Relaxed structures: P-3m1 SrMg2Sb2(0001) on P-3m1 HfS2(0001)

4 cells of SrMg2Sb2(0001) on 7 of HfS2(0001), with [2-1-10] along [5-4-10]; the film is strained by +1.9% and +1.9% in the plane and −1.1% along its normal. The learned potential PET-MAD placed the film on the substrate, for up to three pairs of terminations. DFT then relaxed up to 6 Å on each side of the interface, with the rest of the substrate held and the rest of the film rigid, and the same atoms of each slab alone.

The interface (28 Hf, 24 Mg, 56 S, 24 Sb and 12 Sr atoms), relaxed in r2SCAN+rVV10:
144
Lattice="-1.8149 9.4306 0 -7.2596 -6.287 0 0 0 57.6" pbc="T T F"
S -7.261 -2.104 6.849
S -3.632 -2.104 6.849
S -5.446 1.04 6.849
S -1.817 1.04 6.849
S -7.261 4.183 6.849
S -3.631 4.183 6.849
S -1.817 7.327 6.849
Hf -5.45 -3.157 8.284
Hf -7.265 -0.014 8.284
Hf -3.635 -0.014 8.284
Hf -5.45 3.13 8.284
Hf -1.82 3.13 8.284
Hf -3.635 6.273 8.284
Hf -1.82 9.417 8.284
S -7.263 -4.199 9.719
S -5.448 -1.055 9.719
S -1.818 -1.055 9.719
S -7.263 2.088 9.719
S -3.633 2.088 9.719
S -5.448 5.232 9.719
S -1.818 5.232 9.719
S -7.26 -2.096 12.73
S -3.63 -2.096 12.73
S -5.445 1.048 12.73
S -1.815 1.048 12.73
S -7.26 4.191 12.73
S -3.63 4.191 12.73
S -1.815 7.335 12.73
Hf -5.445 -3.143 14.166
Hf -7.26 0 14.166
Hf -3.63 0 14.166
Hf 0 0 14.166
Hf -5.445 3.143 14.166
Hf -1.815 3.144 14.166
Hf -3.63 6.287 14.166
S -7.26 -4.191 15.602
S -5.445 -1.048 15.602
S -1.815 -1.048 15.602
S -7.26 2.096 15.602
S -3.63 2.096 15.602
S -5.445 5.239 15.602
S -1.815 5.239 15.602
S -7.26 -2.096 18.615
S -3.63 -2.096 18.615
S -5.445 1.048 18.615
S -1.815 1.048 18.615
S -7.26 4.191 18.615
S -3.63 4.191 18.615
S -1.815 7.335 18.615
Hf -5.445 -3.143 20.051
Hf -7.26 0 20.051
Hf -3.63 0 20.051
Hf 0 0 20.051
Hf -5.445 3.143 20.051
Hf -1.815 3.144 20.051
Hf -3.63 6.287 20.051
S -7.26 -4.191 21.487
S -5.445 -1.048 21.487
S -1.815 -1.048 21.487
S -7.26 2.096 21.487
S -3.63 2.096 21.487
S -5.445 5.239 21.487
S -1.815 5.239 21.487
S -5.458 1.032 24.427
S -1.781 1.069 24.427
S -3.646 4.235 24.431
S -7.227 -2.074 24.481
S -3.637 -2.111 24.476
S -7.28 4.232 24.478
S -1.814 7.349 24.462
Hf -3.601 0.028 25.839
Hf -5.442 3.12 25.841
Hf -1.843 3.169 25.846
Hf -5.438 -3.133 25.931
Hf -7.264 0.019 25.895
Hf -0.004 0 25.888
Hf -3.621 6.296 25.895
S -1.813 -1.032 27.347
S -7.254 2.101 27.349
S -3.627 2.1 27.269
S -7.296 -4.163 27.384
S -5.4 -1.015 27.383
S -5.439 5.199 27.383
S -1.816 5.243 27.355
Mg -4.554 -0.603 29.926
Mg -0.788 2.539 29.93
Mg -5.396 4.234 29.927
Mg -1.76 7.286 29.991
Sb -3.578 2.057 30.666
Sb -7.241 -1.115 30.793
Sb -8.079 3.606 30.791
Sb -4.488 6.814 30.788
Sr -5.389 -3.183 32.725
Sr -1.76 -0.019 32.705
Sr -6.281 1.523 32.704
Sr -2.687 4.668 32.707
Sb -4.483 -0.564 34.72
Sb -0.853 2.58 34.72
Sb -5.391 4.152 34.72
Sb -1.761 7.295 34.72
Mg -7.205 -1.088 35.591
Mg -3.575 2.056 35.591
Mg -8.113 3.628 35.591
Mg -4.483 6.771 35.591
Mg -4.482 -0.564 37.612
Mg -0.852 2.58 37.612
Mg -5.389 4.151 37.612
Mg -1.76 7.295 37.612
Sb -7.206 -1.088 38.483
Sb -3.576 2.056 38.483
Sb -8.113 3.627 38.483
Sb -4.483 6.771 38.483
Sr -5.391 -3.184 40.471
Sr -1.761 -0.041 40.471
Sr -6.298 1.531 40.471
Sr -2.668 4.674 40.471
Sb -4.483 -0.564 42.456
Sb -0.853 2.58 42.456
Sb -5.391 4.152 42.456
Sb -1.761 7.295 42.456
Mg -7.205 -1.088 43.327
Mg -3.575 2.056 43.327
Mg -8.113 3.628 43.327
Mg -4.483 6.771 43.327
Mg -4.482 -0.564 45.348
Mg -0.852 2.58 45.348
Mg -5.389 4.151 45.348
Mg -1.76 7.295 45.348
Sb -7.206 -1.088 46.22
Sb -3.576 2.056 46.22
Sb -8.113 3.627 46.22
Sb -4.483 6.771 46.22
Sr -5.387 -3.183 48.179
Sr -1.758 -0.04 48.179
Sr -6.295 1.532 48.179
Sr -2.665 4.676 48.179
Sb -4.483 -0.564 50.26
Sb -0.853 2.58 50.26
Sb -5.391 4.152 50.26
Sb -1.761 7.295 50.26
Mg -7.208 -1.084 50.765
Mg -3.578 2.059 50.765
Mg -8.115 3.631 50.765
Mg -4.485 6.774 50.765

The strained slab of P-3m1 SrMg2Sb2(0001) alone (24 Mg, 24 Sb and 12 Sr atoms), relaxed in r2SCAN+rVV10:
60
Lattice="-1.8149 9.4306 0 -7.2596 -6.287 0 0 0 33.6" pbc="T T F"
Mg -4.484 -0.561 6.504
Mg -0.854 2.582 6.504
Mg -5.391 4.154 6.504
Mg -1.762 7.297 6.504
Sb -7.204 -1.087 7.01
Sb -3.575 2.057 7.01
Sb -8.112 3.629 7.01
Sb -4.482 6.772 7.01
Sr -5.387 -3.184 9.091
Sr -1.757 -0.041 9.091
Sr -6.294 1.531 9.091
Sr -2.664 4.674 9.091
Sb -4.478 -0.562 11.051
Sb -0.848 2.581 11.051
Sb -5.385 4.153 11.051
Sb -1.755 7.296 11.051
Mg -7.199 -1.086 11.922
Mg -3.57 2.057 11.922
Mg -8.107 3.629 11.922
Mg -4.477 6.772 11.922
Mg -4.476 -0.563 13.943
Mg -0.846 2.581 13.943
Mg -5.384 4.153 13.943
Mg -1.754 7.296 13.943
Sb -7.2 -1.087 14.815
Sb -3.57 2.057 14.815
Sb -8.107 3.629 14.815
Sb -4.478 6.772 14.815
Sr -5.385 -3.183 16.802
Sr -1.755 -0.04 16.802
Sr -6.292 1.532 16.802
Sr -2.663 4.676 16.802
Sb -4.478 -0.562 18.788
Sb -0.848 2.581 18.788
Sb -5.385 4.153 18.788
Sb -1.755 7.296 18.788
Mg -7.199 -1.086 19.659
Mg -3.57 2.057 19.659
Mg -8.107 3.629 19.659
Mg -4.477 6.772 19.659
Mg -4.476 -0.563 21.68
Mg -0.846 2.581 21.68
Mg -5.384 4.153 21.68
Mg -1.754 7.296 21.68
Sb -7.2 -1.087 22.551
Sb -3.57 2.057 22.551
Sb -8.107 3.629 22.551
Sb -4.478 6.772 22.551
Sr -5.382 -3.182 24.51
Sr -1.752 -0.039 24.51
Sr -6.289 1.533 24.51
Sr -2.659 4.677 24.51
Sb -4.477 -0.562 26.591
Sb -0.848 2.581 26.591
Sb -5.385 4.153 26.591
Sb -1.755 7.296 26.591
Mg -7.202 -1.083 27.096
Mg -3.572 2.06 27.096
Mg -8.109 3.632 27.096
Mg -4.48 6.776 27.096
